Relaxed surfaces of VTi2HfO6 (R3)

Miller indices refer to the conventional cell with roughly a = 5.1 Å, c = 14.1 Å. A slab's termination, or an adsorbate's site, needn't be the most stable one. Unless it was free, the lattice is the bulk crystal's, which may come from another functional.

A (0001) slab (3 Hf, 18 O, 6 Ti and 3 V atoms, net moment 3 μB), relaxed in r2SCAN with the first 12 atoms held:
30
Lattice="5.1779 0 0 -2.5889 4.4842 0 0 0 28.7903" pbc="T T F"
Ti 0 0 11.825
Ti 0 2.989 12.233
O 0.782 1.401 13.193
O -1.766 3.106 13.193
O 0.984 4.461 13.193
Hf 2.589 1.495 14.171
V 0 0 14.575
O 1.822 0.097 15.618
O 4.183 1.53 15.618
O 1.762 2.858 15.618
Ti 0 2.989 16.558
Ti 2.589 1.495 16.965
Ti 0 0 7.914
O 3.427 0.058 8.428
O 0.925 1.488 8.428
O 3.415 2.939 8.428
Hf 0 2.989 9.475
V 2.589 1.495 9.738
O -0.787 1.581 10.865
O 1.613 3.012 10.865
O -0.827 4.375 10.865
O 0.82 1.573 17.906
O -1.636 2.988 17.906
O 0.817 4.407 17.906
Hf 0 0 19.037
V 0 2.989 19.201
O -0.825 1.453 20.289
O 1.743 3.043 20.289
O -0.918 4.472 20.289
Ti 2.589 1.495 20.777

A (01-12) slab (3 Hf, 18 O, 6 Ti and 3 V atoms, net moment 5 μB), relaxed in r2SCAN with the first 10 atoms held:
30
Lattice="5.1779 0 0 0 5.5977 0 0 0 24.9801" pbc="T T F"
O 3.371 1.359 11.291
O 4.351 4.186 11.355
Hf 0 2.235 11.734
Ti 2.589 5.051 11.745
O 0.984 0.598 12.496
O 1.594 3.477 12.478
V 2.589 1.779 13.214
Ti 0 4.597 13.227
O 3.412 5.472 13.641
O 4.411 2.712 13.689
O 1.858 0.799 7.466
O 0.89 3.532 7.508
Hf 2.525 4.56 7.987
Ti 0.298 1.74 8.09
O 4.274 0.209 8.522
O 3.656 2.929 8.626
Ti 2.647 1.39 9.317
V 0.027 4.13 9.381
O 1.886 5.08 9.818
O 0.881 2.28 9.906
O 1.753 1.775 15.077
O 0.748 4.557 15.067
Hf 2.595 5.384 15.539
Ti 5.131 2.623 15.626
O 4.105 1.079 16.299
O 3.516 3.775 16.403
Ti 2.302 2.207 16.884
V 0.022 5.007 16.935
O 1.73 0.449 17.349
O 0.827 3.217 17.357

A (11-23) slab (5 Hf, 30 O, 10 Ti and 5 V atoms, net moment 5 μB), relaxed in r2SCAN with the first 14 atoms held:
50
Lattice="5.5977 0 0 2.3948 8.6427 0 0 0 26.161" pbc="T T F"
O 4.562 0.312 11.096
Ti 2.656 0.815 11.847
Ti 4.597 6.481 12.043
O 2.712 6.968 12.794
O 1.082 1.388 12.942
Hf 5.438 3.146 12.973
O 1.792 4.056 12.995
V 4.982 0.171 13.167
O 3.8 1.928 13.225
O 5.472 7.887 13.19
O 4.562 4.965 13.367
Ti 2.656 5.468 14.118
Ti 2.203 2.492 14.314
O 5.915 2.978 15.066
Ti 6.797 6.012 7.898
O 5.051 6.373 8.268
O 3.395 0.768 8.419
O 4.196 3.417 8.488
O 0.683 1.322 8.602
Hf 2.327 2.478 8.594
O 2.362 7.187 8.655
V 4.185 8.176 8.691
O 1.357 4.344 8.783
Ti 4.992 4.751 9.544
Ti 4.717 1.718 9.608
O 2.729 2.342 10.534
O 3.465 5.371 10.7
Hf 2.23 7.133 10.724
O 4.168 8.044 10.72
O 5.479 3.174 10.913
V 1.769 4.169 10.908
O 6.184 5.895 10.947
O 6.728 6.074 15.219
Hf 5.478 7.824 15.218
O 5.003 0.104 15.28
V 5.022 4.841 15.423
O 3.122 3.895 15.452
O 3.834 6.599 15.477
O 2.167 0.98 15.627
Ti 5.817 1.533 16.579
Ti 2.336 7.264 16.693
O 5.973 7.643 17.34
Hf 3.119 3.729 17.411
O 4.942 4.748 17.536
V 2.581 0.82 17.624
O 4.258 2.015 17.56
O 1.548 2.569 17.746
O 3.202 8.506 17.685
O 2.268 5.538 17.964
Ti 6.07 5.974 18.227

A (2-1-13) slab (5 Hf, 30 O, 10 Ti and 5 V atoms, net moment 7 μB), relaxed in r2SCAN with the first 15 atoms held:
50
Lattice="5.5977 0 0 2.3948 8.6427 0 0 0 26.1623" pbc="T T F"
O 4.664 3.385 11.104
V 0.971 2.833 11.848
Hf 7.024 5.809 12.043
O 3.378 5.232 12.746
O 2.669 2.262 12.947
O 4.299 8.252 12.894
Ti 3.789 0.501 12.973
O 5.387 1.706 13.198
Ti 4.243 3.477 13.168
O 6.148 4.379 13.234
O 7.059 7.375 13.375
V 3.365 6.823 14.12
Hf 1.427 1.156 14.314
O 3.378 0.579 15.018
O 4.299 3.599 15.165
Hf 4.848 6.169 7.82
O 6.682 5.727 8.249
O 5.246 0.325 8.436
O 6.002 2.876 8.465
Ti 1.386 1.026 8.626
O 2.891 2.304 8.589
O 3.663 4.891 8.61
O 4.78 7.942 8.684
Ti 1.872 4.031 8.806
Hf 4.563 1.927 9.644
V 6.696 7.533 9.568
O 0.984 1.253 10.526
O 1.917 4.231 10.667
Ti 3.816 5.174 10.669
O 2.692 6.906 10.691
O 3.802 0.456 10.89
O 5.468 6.401 10.903
Ti 4.312 8.13 10.883
Ti 6.129 4.551 15.233
O 4.993 6.24 15.227
O 2.179 5.706 15.44
Ti 6.579 7.425 15.369
O 2.932 8.366 15.487
O 1.491 2.75 15.585
V 3.388 2.081 16.485
Hf 3.677 5.069 16.651
O 6.808 7.612 17.339
O 5.656 4.661 17.393
Ti 2.964 8.575 17.358
O 5.145 1.604 17.49
Ti 1.01 2.85 17.488
O 2.015 1.024 17.621
O 2.773 3.684 17.749
O 3.778 6.794 17.859
V 5.657 6.478 18.224
